Relaxed surfaces of La4HfIr3O14 (R-3m)

Miller indices refer to the conventional cell with roughly a = 7.5 Å, c = 18.3 Å. A slab's termination, or an adsorbate's site, needn't be the most stable one. Unless it was free, the lattice is the bulk crystal's, which may come from another functional.

A (10-11) slab (2 Hf, 6 Ir, 8 La and 28 O atoms, net moment 3.9 μB), relaxed in r2SCAN with the first 18 atoms held:
44
Lattice="7.4425 0 0 3.7213 6.5269 0 0 0 26.3242" pbc="T T F"
O 3.721 2.63 11.421
O 5.282 5.226 11.424
O 9.603 5.226 11.424
La 3.721 0.016 11.918
Ir 1.86 3.264 11.912
Ir 5.582 3.264 11.912
Hf 3.721 6.526 11.923
O 1.555 1.306 12.422
O 5.887 1.306 12.422
O 7.443 3.907 12.408
O 2.209 3.482 13.902
O 5.233 3.482 13.902
O 3.721 6.114 13.972
O 7.443 6.486 14.209
La 7.443 4.315 14.934
La 1.864 1.068 14.96
La 5.578 1.068 14.96
Ir 3.721 4.329 14.973
O 1.488 1.367 7.994
O 5.954 1.367 7.994
O 7.443 3.966 8.036
O 3.721 4.36 8.083
La 3.721 2.232 8.847
Ir 7.443 2.197 8.878
La 5.559 5.419 8.85
La 9.326 5.419 8.85
O 3.721 0.034 9.607
O 7.443 0.417 9.909
O 5.939 3.02 9.982
O 8.946 3.02 9.982
O 7.443 2.131 15.919
O 3.721 2.51 15.927
O 5.248 5.246 15.935
O 9.637 5.246 15.935
O 7.443 4.567 17.484
O 2.209 0.753 17.583
O 5.234 0.753 17.583
Hf 3.721 2.147 17.833
Ir 5.506 5.248 17.879
Ir 9.379 5.248 17.879
La 7.443 2.124 18.175
O 3.721 5.902 18.347
O 2.165 3.327 18.481
O 5.278 3.327 18.481

A (10-11) slab (2 Hf, 6 Ir, 8 La and 28 O atoms, net moment 0.9 μB), relaxed in r2SCAN with the first 18 atoms held:
44
Lattice="7.4425 0 0 3.7213 6.5269 0 0 0 26.3301" pbc="T T F"
La 7.443 4.315 11.334
La 1.864 1.068 11.36
La 5.578 1.068 11.36
Ir 3.721 4.329 11.372
O 7.443 2.162 12.112
O 3.721 2.531 12.356
O 5.233 5.139 12.428
O 9.652 5.139 12.428
O 2.16 0.819 13.906
O 5.282 0.819 13.906
O 7.443 4.749 13.902
Hf 3.721 2.118 14.405
La 7.443 2.136 14.4
Ir 5.582 5.383 14.394
Ir 9.303 5.383 14.394
O 2.166 3.425 14.904
O 5.277 3.425 14.904
O 3.721 6.026 14.89
O 5.276 5.322 7.846
O 9.609 5.322 7.846
O 3.721 2.739 7.967
La 7.443 6.526 8.142
Ir 1.938 3.395 8.437
Ir 5.504 3.395 8.437
Hf 3.721 6.494 8.502
O 1.511 1.367 8.747
O 5.931 1.367 8.747
O 7.443 4.083 8.833
O 2.19 3.41 10.389
O 5.253 3.41 10.389
O 3.721 6.143 10.413
O 7.443 6.522 10.4
O 5.943 5.595 16.328
O 8.942 5.595 16.328
O 3.721 1.699 16.411
O 7.443 2.087 16.709
La 3.721 6.406 17.444
Ir 7.443 6.447 17.422
La 1.882 3.221 17.478
La 5.56 3.221 17.478
O 3.721 4.285 18.236
O 2.23 0.743 18.309
O 5.213 0.743 18.309
O 7.443 4.684 18.271

A (0001) slab (4 Hf, 12 Ir, 16 La and 56 O atoms), relaxed in r2SCAN with the first 36 atoms held:
88
Lattice="7.4425 0 0 0 12.8822 0 0 0 26.3996" pbc="T T F"
Hf 3.721 6.436 11.346
Hf 0 12.877 11.346
La 1.857 3.216 11.356
La 5.585 3.216 11.356
La 0 6.436 11.364
La 1.864 9.657 11.356
La 5.578 9.657 11.356
La 3.721 12.877 11.364
O 3.721 2.146 12.142
O 0 8.587 12.142
O 0 1.794 12.41
O 2.166 5.535 12.416
O 5.277 5.535 12.416
O 3.721 8.235 12.41
O 1.555 11.976 12.416
O 5.887 11.976 12.416
O 1.512 3.421 13.983
O 5.93 3.421 13.983
O 0 6.045 13.996
O 2.209 9.862 13.983
O 5.233 9.862 13.983
O 3.721 12.486 13.996
Ir 0 2.132 14.432
La 3.721 2.172 14.431
Ir 1.861 5.373 14.433
Ir 5.582 5.373 14.433
La 0 8.613 14.431
Ir 3.721 8.573 14.432
Ir 1.86 11.814 14.433
Ir 5.582 11.814 14.433
O 1.512 0.868 14.849
O 5.931 0.868 14.849
O 2.21 7.309 14.849
O 5.233 7.309 14.849
O 3.721 4.692 14.877
O 0 11.133 14.877
O 0 1.665 7.881
O 2.276 5.601 7.877
O 5.166 5.601 7.877
O 3.721 8.106 7.881
O 1.445 12.042 7.877
O 5.997 12.042 7.877
La 0 4.292 8.154
La 3.721 10.733 8.154
Ir 1.799 1.033 8.371
Ir 5.643 1.033 8.371
Ir 3.721 4.36 8.37
Ir 1.922 7.474 8.371
Ir 5.521 7.474 8.371
Ir 0 10.801 8.37
O 3.721 0.332 8.794
O 2.152 3.049 8.795
O 5.291 3.049 8.795
O 0 6.773 8.794
O 1.57 9.49 8.795
O 5.873 9.49 8.795
O 1.579 0.903 10.326
O 5.864 0.903 10.326
O 3.721 4.616 10.325
O 2.142 7.344 10.326
O 5.3 7.344 10.326
O 0 11.057 10.325
O 0 4.293 10.387
O 3.721 10.734 10.387
O 0 2.514 16.314
O 1.532 5.181 16.315
O 5.911 5.181 16.315
O 3.721 8.955 16.314
O 2.189 11.622 16.315
O 5.253 11.622 16.315
O 3.721 2.142 16.662
O 0 8.583 16.662
La 1.859 1.069 17.617
La 5.583 1.069 17.617
Hf 0 4.294 17.622
La 3.721 4.295 17.614
La 1.862 7.511 17.617
La 5.581 7.511 17.617
La 0 10.736 17.614
Hf 3.721 10.735 17.622
O 3.721 6.44 18.333
O 0 12.881 18.333
O 1.63 3.351 18.38
O 5.813 3.351 18.38
O 0 6.171 18.389
O 2.092 9.792 18.38
O 5.351 9.792 18.38
O 3.721 12.612 18.389

A (10-17) slab (6 Hf, 18 Ir, 24 La and 84 O atoms, net moment 2.3 μB), relaxed in r2SCAN with the first 57 atoms held:
132
Lattice="7.4425 0 0 -3.7213 16.2445 0 0 0 30.1739" pbc="T T F"
O 3.721 6.272 12.091
O -1.555 13.945 12.579
O 1.555 13.945 12.579
O 0 3.638 12.708
O 3.721 3.215 12.829
O 2.21 8.704 13.059
O 5.233 8.704 13.059
La 1.864 1.917 13.162
La 5.578 1.917 13.162
Ir 3.721 10.031 13.152
La 0 10.069 13.167
O -2.209 11.395 13.226
O 2.209 11.395 13.226
O 0 0.628 13.483
O 3.721 0.201 13.597
O 1.561 6.135 13.732
O 5.882 6.135 13.732
O 3.721 13.818 14.233
Hf 0 4.9 14.374
La 3.721 4.892 14.39
Ir -1.86 13.03 14.383
Ir 1.86 13.03 14.383
O 0 12.232 14.535
O 1.555 3.66 15.022
O 5.887 3.66 15.022
O 3.721 9.598 15.152
O 0 9.174 15.273
O -1.512 14.664 15.503
O 1.512 14.664 15.503
La 1.857 7.876 15.605
La 5.585 7.876 15.605
Ir 0 15.991 15.596
La 3.721 16.029 15.611
O 2.209 1.11 15.67
O 5.233 1.11 15.67
O 3.721 6.587 15.926
O 0 6.161 16.041
O -2.16 12.094 16.175
O 2.16 12.094 16.175
O 3.721 3.533 16.677
Ir 1.86 2.745 16.826
Ir 5.582 2.745 16.826
La 0 10.852 16.834
Hf 3.721 10.859 16.818
O 0 1.947 16.979
O -2.166 9.62 17.466
O 2.166 9.62 17.466
O 0 15.557 17.595
O 3.721 15.133 17.717
O 1.512 4.379 17.946
O 5.931 4.379 17.946
Ir 0 5.706 18.04
La -1.864 13.836 18.049
La 1.864 13.836 18.049
La 3.721 5.744 18.054
O -1.512 7.069 18.114
O 1.512 7.069 18.114
O 0 7.399 7.887
O 3.721 7.712 7.975
La 3.721 14.619 8.217
O -1.579 13.352 8.258
O 1.579 13.352 8.258
La 1.894 6.234 8.423
La 5.548 6.234 8.423
Ir 0 14.486 8.446
O -1.418 15.867 8.398
O 1.418 15.867 8.398
O 3.721 4.847 8.501
O 0 4.481 8.883
O -2.089 10.311 8.954
O 2.089 10.311 8.954
La 0 9.168 9.353
Hf 3.721 9.178 9.386
O 3.721 1.784 9.453
Ir 1.918 1.07 9.612
Ir 5.525 1.07 9.612
O 0 0.282 9.683
O 2.165 7.895 10.206
O 5.277 7.895 10.206
O 3.721 13.595 10.196
O 0 13.914 10.298
La -1.887 12.095 10.439
La 1.887 12.095 10.439
La 3.721 4 10.584
O 1.497 2.725 10.723
O 5.946 2.725 10.723
Ir 0 4.066 10.719
O 1.547 5.372 10.867
O 5.896 5.372 10.867
O 0 10.892 10.999
O 3.721 10.445 11.183
O 2.142 0.14 11.329
O 5.301 0.14 11.329
O 0 7.819 11.841
Ir 1.868 7.055 11.959
Ir 5.575 7.055 11.959
Hf 0 15.118 12.033
La 3.721 15.071 11.97
O 3.721 12.326 18.298
O 2.128 1.802 18.592
O 5.314 1.802 18.592
O 0 12.377 18.681
O 0 9.453 19.086
Hf 3.721 0.73 19.315
Ir -1.858 8.674 19.257
Ir 1.858 8.674 19.257
La 0 0.634 19.395
O 3.721 7.907 19.403
O 0 5.201 19.992
O -1.514 15.672 20.026
O 1.514 15.672 20.026
O 3.721 5.047 20.244
O -2.271 10.258 20.34
O 2.271 10.258 20.34
La 1.878 3.576 20.683
La 5.564 3.576 20.683
La 0 11.298 20.703
O 3.721 2.069 20.837
O 0 2.293 20.905
O 3.721 14.621 20.913
O -1.502 7.744 20.968
O 1.502 7.744 20.968
Ir 3.721 11.235 21.124
Ir -1.88 14.132 21.157
Ir 1.88 14.132 21.157
O 0 13.702 21.412
Hf 0 6.391 21.534
La 3.721 6.778 21.676
O -2.319 12.38 21.745
O 2.319 12.38 21.745
O 1.647 5.417 22.239
O 5.795 5.417 22.239

A (10-14) slab (6 Hf, 18 Ir, 24 La and 84 O atoms), relaxed in r2SCAN with the first 44 atoms held:
132
Lattice="12.9254 0 0 4.3695 12.1712 0 0 0 25.4689" pbc="T T F"
O 3.149 2.218 11.609
Ir 7.443 2.975 11.627
La 13.908 2.965 11.64
O 11.751 3.725 11.645
O 5.736 4.038 11.576
O 14.299 5.512 11.59
Ir 5.321 6.008 11.632
La 11.773 6.014 11.635
O 11.797 8.303 11.609
La 9.63 9.051 11.64
Ir 16.09 9.06 11.627
O 7.473 9.811 11.645
O 14.384 10.124 11.576
O 10.021 11.598 11.59
La 7.495 12.099 11.635
Ir 13.969 12.094 11.632
O 0.605 0.422 11.665
O 9.177 1.915 11.655
O 9.253 6.508 11.665
O 4.899 8.001 11.655
O 10.884 0.413 13.102
O 8.332 4.017 13.125
O 6.607 6.499 13.102
O 4.054 10.103 13.125
O 6.55 1.968 13.166
O 4.064 5.502 13.165
O 15.197 8.053 13.166
O 12.711 11.588 13.165
La 4.195 2.951 13.51
La 10.637 2.97 13.497
Ir 8.514 6.003 13.505
Hf 14.988 6 13.504
La 12.842 9.037 13.51
La 6.359 9.056 13.497
Hf 10.71 12.085 13.504
Ir 17.161 12.089 13.505
O 4.339 0.412 13.843
O 12.986 6.497 13.843
O 12.978 1.897 13.893
O 1.852 3.948 13.851
O 10.449 5.511 13.885
O 8.7 7.983 13.893
O 10.5 10.033 13.851
O 6.171 11.597 13.885
La 9.88 0.061 7.594
O 9.835 2.382 7.624
La 5.602 6.147 7.594
O 5.557 8.467 7.624
La 7.6 3.045 7.843
O 5.455 3.864 7.775
La 3.322 9.13 7.843
O 14.102 9.949 7.775
O 7.84 5.455 7.856
O 16.487 11.54 7.856
O 7.685 0.712 8.018
O 3.407 6.798 8.018
O 2.568 1.787 8.347
O 11.215 7.872 8.347
O 2.462 4.475 8.526
O 11.109 10.56 8.526
Ir 3.366 0.061 8.577
O 5.082 0.764 8.568
Ir 1.209 3.116 8.578
Ir 12.014 6.147 8.577
O 13.729 6.85 8.568
Ir 9.857 9.202 8.578
O 12.645 4.332 8.731
O 8.367 10.418 8.731
O 12.883 1.861 9.324
O 10.408 5.421 9.334
O 8.605 7.946 9.324
O 6.13 11.507 9.334
Ir 6.665 0.109 9.556
La 4.39 3.119 9.599
Ir 2.387 6.195 9.556
La 13.038 9.205 9.599
La 10.653 2.929 9.65
Hf 8.42 5.921 9.718
La 6.375 9.015 9.65
Hf 17.068 12.007 9.718
O 10.734 0.401 10.019
O 6.456 6.486 10.019
O 8.329 3.903 10.079
O 4.051 9.989 10.079
O 6.57 1.989 10.189
O 15.217 8.074 10.189
O 3.986 5.442 10.341
O 12.633 11.528 10.341
O 12.147 4 15.307
O 7.719 5.44 15.321
O 7.869 10.085 15.307
O 16.366 11.526 15.321
O 7.093 0.46 15.416
O 2.673 1.882 15.403
Ir 13.857 2.937 15.361
Ir 11.726 5.97 15.359
O 2.815 6.545 15.416
O 11.32 7.968 15.403
Ir 9.579 9.022 15.361
Ir 7.448 12.056 15.359
O 9.674 2.267 15.542
O 5.396 8.353 15.542
O 5.123 3.622 15.605
O 13.77 9.707 15.605
La 5.258 5.998 15.74
La 13.905 12.083 15.74
La 7.405 2.929 15.759
La 16.052 9.015 15.759
O 4.404 0.322 16.699
O 1.794 4.011 16.741
O 13.051 6.407 16.699
O 10.441 10.097 16.741
O 13.043 1.937 16.839
O 10.505 5.539 16.84
O 8.765 8.023 16.839
O 6.227 11.624 16.84
Hf 8.463 5.959 17.051
Ir 14.929 5.953 17.086
Ir 10.651 12.038 17.086
Hf 17.111 12.045 17.051
La 3.937 2.753 17.285
La 10.849 3.093 17.287
La 12.585 8.838 17.285
La 6.571 9.179 17.287
O 10.918 0.591 17.571
O 6.232 1.783 17.572
O 8.522 4.004 17.581
O 3.765 5.306 17.582
O 6.64 6.677 17.571
O 14.88 7.869 17.572
O 4.244 10.09 17.581
O 12.413 11.391 17.582
